Relaxed structures from a DFT study of a proton bound to O at the 180° domain wall on (100) in tetragonal PbTiO3

They can include metastable forms and reference structures, such as a clean host or a free molecule. Learned potentials proposed many of the starting structures, and made any amorphous part.

The defect with the wall at one place (HO108Pb36Ti36, charge +1), relaxed in r2SCAN+rVV10:
181
Lattice="8.2658 0 0 0 7.8106 0 0.0004 0.0001 35.1343" pbc="T T T"
Pb 4.1 0.192 0.002
Pb 8.235 0.192 0
O 2.039 1.873 0
O 6.172 1.875 0
Pb 4.105 4.097 0
Pb 8.233 4.097 0.001
O 2.039 5.78 -0.001
O 6.172 5.778 0
O 0.075 1.925 1.92
O 4.209 1.925 1.92
Ti 1.887 2.01 1.939
Ti 6.021 2.01 1.938
O 0.076 5.831 1.919
O 4.208 5.831 1.918
Ti 1.888 5.915 1.935
Ti 6.02 5.915 1.939
O 2.147 3.885 1.963
O 6.281 3.884 1.962
O 2.148 7.79 1.961
O 6.28 7.79 1.962
Pb 3.775 0.035 3.887
Pb 7.907 0.03 3.888
O 2.188 1.929 3.901
O 6.319 1.93 3.901
Pb 3.776 3.934 3.887
Pb 7.907 3.939 3.888
O 2.189 5.837 3.898
O 6.319 5.835 3.901
O 0.095 1.94 5.846
O 4.232 1.941 5.849
Ti 1.866 1.954 5.84
Ti 6.005 1.953 5.835
O 2.192 3.894 5.849
O 0.098 5.845 5.84
O 4.23 5.845 5.847
Ti 1.869 5.859 5.824
Ti 6.001 5.858 5.84
O 6.324 3.894 5.855
O 2.191 7.8 5.855
O 6.324 7.8 5.854
Pb 3.784 0.008 7.774
O 2.194 1.946 7.802
O 6.326 1.94 7.802
Pb 3.784 3.894 7.775
Pb 7.91 3.908 7.782
O 2.191 5.84 7.79
O 6.332 5.845 7.801
Pb 7.909 7.803 7.781
Ti 1.867 1.947 9.742
Ti 6.022 1.948 9.732
O 4.237 5.846 9.739
Ti 6.004 5.849 9.743
Ti 1.88 5.852 9.696
O 2.203 7.802 9.745
O 0.099 1.941 9.757
O 4.246 1.938 9.762
O 2.201 3.893 9.764
O 6.329 3.894 9.759
O 0.11 5.849 9.754
O 6.329 7.799 9.761
Pb 3.812 0.039 11.65
O 2.213 1.922 11.711
O 6.323 1.937 11.712
Pb 3.803 3.873 11.672
Pb 7.915 3.916 11.705
O 6.32 5.842 11.712
O 2.221 5.86 11.666
Pb 7.92 7.792 11.682
Ti 1.914 5.893 13.51
Ti 6.028 1.916 13.63
O 2.219 3.898 13.646
O 0.145 5.858 13.604
O 0.112 1.944 13.67
O 4.252 1.921 13.683
Ti 1.883 1.977 13.664
O 6.325 3.886 13.675
O 4.229 5.842 13.684
Ti 5.996 5.851 13.661
O 2.217 7.788 13.698
O 6.336 7.792 13.672
Pb 3.837 0.108 15.628
O 6.332 1.937 15.618
O 2.234 1.956 15.618
Pb 7.779 3.796 15.624
Pb 3.884 3.851 15.629
H 1.51 4.983 15.621
O 2.123 5.737 15.619
O 6.345 5.836 15.618
Pb 7.939 7.76 15.627
O 2.208 7.787 17.534
O 0.103 1.941 17.571
O 4.245 1.917 17.556
Ti 6.023 1.922 17.618
Ti 1.877 1.984 17.585
O 2.214 3.896 17.586
O 6.317 3.884 17.558
O 4.222 5.84 17.555
O 0.137 5.854 17.638
Ti 5.99 5.857 17.585
O 6.331 7.79 17.56
Ti 1.909 5.9 17.732
O 2.195 1.909 19.523
O 6.307 1.92 19.524
Pb 7.908 3.955 19.545
O 6.305 5.828 19.523
Pb 7.912 0.016 19.57
Pb 3.805 0.076 19.605
Pb 3.793 3.909 19.586
O 2.208 5.845 19.569
O 0.059 1.921 21.507
O 4.209 1.915 21.495
Ti 1.87 2.007 21.509
Ti 6.03 2.007 21.518
O 2.137 3.879 21.455
O 6.265 3.879 21.462
O 0.072 5.827 21.505
O 4.2 5.826 21.525
Ti 6.011 5.909 21.506
O 2.138 7.787 21.48
O 6.265 7.783 21.463
Ti 1.886 5.911 21.552
O 2.007 1.881 23.437
O 6.142 1.881 23.438
O 6.153 5.772 23.439
Pb 0.003 0.184 23.484
Pb 4.131 0.19 23.476
Pb 4.149 4.087 23.486
Pb 8.247 4.09 23.476
O 2.003 5.775 23.45
O 3.988 1.929 25.351
O 8.12 1.929 25.353
Ti 2.177 2.014 25.391
Ti 6.31 2.009 25.4
O 1.913 3.887 25.399
O 6.043 3.886 25.391
O 3.989 5.834 25.351
O 8.121 5.833 25.358
Ti 2.179 5.915 25.407
Ti 6.312 5.918 25.394
O 1.91 7.791 25.387
O 6.046 7.793 25.387
O 1.882 1.928 27.337
O 6.016 1.93 27.337
O 1.884 5.838 27.34
O 6.013 5.837 27.337
Pb 0.297 0.041 27.363
Pb 4.429 0.038 27.363
Pb 0.297 3.942 27.362
Pb 4.43 3.945 27.363
O 3.98 1.939 29.284
O 8.112 1.939 29.285
Ti 2.207 1.965 29.295
Ti 6.339 1.965 29.299
O 1.885 3.896 29.281
O 6.017 3.896 29.282
O 3.98 5.845 29.286
O 8.113 5.845 29.285
Ti 2.207 5.87 29.3
Ti 6.34 5.87 29.296
O 1.885 7.801 29.284
O 6.017 7.802 29.282
Pb 0.302 0.041 31.249
Pb 4.434 0.039 31.249
O 1.889 1.931 31.233
O 6.022 1.93 31.233
Pb 0.302 3.943 31.249
Pb 4.435 3.946 31.249
O 1.889 5.834 31.234
O 6.022 5.835 31.233
O 4.001 1.926 33.214
O 8.133 1.926 33.214
Ti 2.189 2.012 33.196
Ti 6.321 2.011 33.196
O 1.93 3.885 33.172
O 6.062 3.885 33.172
O 4.001 5.831 33.214
O 8.134 5.831 33.214
Ti 2.188 5.916 33.196
Ti 6.322 5.917 33.196
O 1.929 7.79 33.171
O 6.063 7.791 33.172
